Relaxed crystal structures

Sc4Ga2O (I4/mmm), relaxed in r2SCAN+rVV10:
{"group": "I4/mmm", "cell": {"a": 4.194, "c": 14.576}, "sites": [["Sc", "4c", 0, 0.5, 0], ["Sc", "4e", 0, 0, 0.1686], ["Ga", "4e", 0, 0, 0.3624], ["O", "2a", 0, 0, 0]]}

Sc4Al2O (I4/mmm), relaxed in r2SCAN+rVV10:
{"group": "I4/mmm", "cell": {"a": 4.251, "c": 14.922}, "sites": [["Sc", "4c", 0, 0.5, 0], ["Sc", "4e", 0, 0, 0.1616], ["Al", "4e", 0, 0, 0.3613], ["O", "2a", 0, 0, 0]]}

Y4Al2O (I4/mmm), relaxed in r2SCAN+rVV10:
{"group": "I4/mmm", "cell": {"a": 4.573, "c": 16.008}, "sites": [["Y", "4c", 0, 0.5, 0], ["Y", "4e", 0, 0, 0.1695], ["Al", "4e", 0, 0, 0.364], ["O", "2a", 0, 0, 0]]}

Sc4In2O (I4/mmm), relaxed in r2SCAN+rVV10:
{"group": "I4/mmm", "cell": {"a": 4.316, "c": 15.215}, "sites": [["Sc", "4c", 0, 0.5, 0], ["Sc", "4e", 0, 0, 0.1611], ["In", "4e", 0, 0, 0.3587], ["O", "2a", 0, 0, 0]]}

Y4Ga2O (I4/mmm), relaxed in r2SCAN+rVV10:
{"group": "I4/mmm", "cell": {"a": 4.521, "c": 15.648}, "sites": [["Y", "4c", 0, 0.5, 0], ["Y", "4e", 0, 0, 0.1747], ["Ga", "4e", 0, 0, 0.3645], ["O", "2a", 0, 0, 0]]}

La4In2O (I4/mmm), relaxed in r2SCAN+rVV10:
{"group": "I4/mmm", "cell": {"a": 4.909, "c": 17.329}, "sites": [["La", "4c", 0, 0.5, 0], ["La", "4e", 0, 0, 0.1751], ["In", "4e", 0, 0, 0.3626], ["O", "2a", 0, 0, 0]]}
